Relaxed surfaces of SrIrGa4 (Pmma)

Miller indices refer to the conventional cell with roughly a = 8.1 Å, b = 4.1 Å, c = 7.2 Å. A slab's termination, or an adsorbate's site, needn't be the most stable one. Unless it was free, the lattice is the bulk crystal's, which may come from another functional.

A (001) slab (16 Ga, 4 Ir and 4 Sr atoms), relaxed in r2SCAN:
24
Lattice="4.0937 0 0 0 7.8757 0 0 0 28.2216" pbc="T T F"
Sr 0 1.969 7.719
Ga 2.047 4.518 8.238
Ga 2.047 7.296 8.238
Ir 0 5.907 9.098
Ga 2.047 1.969 10.114
Ga 0 0.001 10.443
Ga 0 3.937 10.443
Ga 2.047 5.907 10.85
Ir 0 1.969 11.804
Ga 2.047 0.508 12.639
Ga 2.047 3.43 12.639
Sr 0 5.907 13.288
Sr 0 1.969 14.934
Ga 2.047 4.446 15.583
Ga 2.047 7.368 15.583
Ir 0 5.907 16.417
Ga 2.047 1.969 17.372
Ga 0 3.939 17.779
Ga 0 7.875 17.779
Ga 2.047 5.907 18.108
Ir 0 1.969 19.124
Ga 2.047 0.58 19.984
Ga 2.047 3.358 19.984
Sr 0 5.907 20.503

A (101) slab (32 Ga, 8 Ir and 8 Sr atoms), relaxed in r2SCAN:
48
Lattice="4.0937 0 0 0 21.4138 0 0 0 26.0707" pbc="T T F"
Sr 0 0.902 8.012
Ga 0 19.216 7.993
Sr 0 11.04 8.478
Ga 2.047 3.25 8.784
Ga 2.047 6.244 8.891
Ga 2.047 13.68 8.961
Ga 2.047 16.67 9.056
Ga 2.047 19.677 9.704
Ga 0 4.882 9.826
Ga 2.047 8.892 9.785
Ir 0 7.334 10.019
Ga 0 15.374 10
Ir 0 17.834 10.056
Ir 0 2.58 10.625
Ga 2.047 0.995 10.752
Ir 0 13.117 10.847
Ga 2.047 11.566 10.984
Ga 2.047 3.839 11.635
Ga 2.047 6.829 11.598
Ga 2.047 17.573 11.666
Ga 2.047 14.369 11.848
Sr 0 20.182 12.339
Sr 0 9.388 12.474
Ga 0 2.08 12.917
Ga 0 12.661 13.153
Sr 0 5.353 13.597
Sr 0 15.973 13.732
Ga 2.047 0.372 14.223
Ga 2.047 10.902 14.435
Ga 2.047 18.582 14.405
Ga 2.047 7.912 14.472
Ga 2.047 3.175 15.087
Ir 0 1.624 15.224
Ga 2.047 13.746 15.318
Ir 0 12.161 15.446
Ir 0 18.321 16.015
Ir 0 7.408 16.052
Ga 0 20.781 16.07
Ga 0 9.859 16.244
Ga 2.047 5.849 16.286
Ga 2.047 16.478 16.367
Ga 2.047 19.485 17.015
Ga 2.047 1.061 17.11
Ga 2.047 8.498 17.18
Ga 2.047 11.491 17.287
Sr 0 3.701 17.593
Sr 0 13.839 18.058
Ga 0 16.939 18.078

A (012) slab (32 Ga, 8 Ir and 8 Sr atoms), relaxed in r2SCAN with the first 20 atoms held:
48
Lattice="7.8757 0 0 0 10.9382 0 0 0 25.6593" pbc="T T F"
Sr 1.969 1.218 10.842
Ga 0.529 9.095 11.21
Ga 3.409 9.095 11.21
Ga 0 6.128 11.472
Ga 3.938 6.128 11.472
Ga 4.467 3.162 11.734
Ga 7.346 3.162 11.734
Sr 5.907 0.101 12.103
Ir 5.907 5.245 12.469
Ga 5.907 7.926 12.53
Ga 1.969 7.395 13.129
Ir 1.969 10.076 13.19
Sr 1.969 4.282 13.556
Ga 0.529 1.221 13.925
Ga 3.409 1.221 13.925
Ga 0 9.193 14.187
Ga 3.938 9.193 14.187
Ga 4.467 6.226 14.449
Ga 7.346 6.226 14.449
Sr 5.907 3.165 14.818
Ga 1.969 1.474 7.565
Ir 1.969 3.912 8.063
Sr 1.969 9.098 8.062
Ga 4.128 3.014 8.455
Ga 7.685 3.014 8.455
Ga 0.46 5.86 8.602
Ga 3.477 5.86 8.602
Ga 4.564 0.182 8.929
Ga 7.25 0.182 8.929
Sr 5.907 8.025 9.322
Ga 5.907 4.866 9.698
Ir 5.907 2.216 9.804
Ga 1.969 4.316 10.498
Ir 1.969 7.07 10.469
Ga 5.907 0.067 15.161
Ir 5.907 8.251 15.19
Ir 1.969 2.167 15.855
Ga 1.969 10.455 15.961
Sr 1.969 7.296 16.337
Ga 0.626 4.201 16.73
Ga 3.312 4.201 16.73
Ga 4.398 9.461 17.057
Ga 7.415 9.461 17.057
Ga 0.19 1.369 17.204
Ga 3.748 1.369 17.204
Ir 5.907 0.471 17.596
Sr 5.907 6.223 17.597
Ga 5.907 2.909 18.094

A (211) slab (32 Ga, 8 Ir and 8 Sr atoms), relaxed in r2SCAN:
48
Lattice="8.3288 0 0 4.0242 10.6239 0 0 0 25.1055" pbc="T T F"
Ga 9.029 3.676 7.862
Ga 6.205 3.813 8.052
Sr 10.813 6.609 8.207
Ir 7.527 1.814 8.276
Ga 11.256 10.004 8.421
Ga 8.021 8.553 8.512
Ga 5.125 1.283 8.581
Ga 7.672 6.016 8.716
Sr 2.003 0.64 8.827
Ga 5.533 7.872 8.755
Ga 3.514 3.443 9.351
Ir 5.163 5.469 9.466
Ir 9.404 9.714 10.166
Ga 7.239 1.177 10.607
Sr 8.721 3.968 11
Ga 9.142 7.255 11.02
Ga 6.953 9.129 11.055
Ga 5.606 3.553 11.288
Ga 3.38 5.426 11.293
Ga 6.408 6.333 11.307
Ga 4.343 0.881 11.403
Sr 3.86 8.638 11.4
Ir 3.15 2.884 11.967
Ga 1.341 0.997 12.2
Ga 9.281 9.34 12.905
Ir 7.472 7.453 13.138
Sr 6.761 1.699 13.706
Ga 6.278 9.456 13.703
Ga 4.213 4.004 13.799
Ga 7.242 4.911 13.813
Ga 5.015 6.784 13.817
Ga 3.668 1.208 14.051
Ga 1.479 3.082 14.085
Sr 10.229 6.369 14.106
Ga 11.711 9.161 14.499
Ir 1.217 0.623 14.939
Ir 5.458 4.869 15.64
Ga 7.107 6.894 15.755
Sr 8.618 9.697 16.279
Ga 5.088 2.465 16.35
Ga 2.949 4.322 16.39
Ga 5.496 9.054 16.525
Ga 2.6 1.785 16.593
Ga 7.694 0.333 16.684
Ir 11.423 8.523 16.83
Sr 8.137 3.729 16.899
Ga 4.416 6.524 17.053
Ga 9.921 6.661 17.243
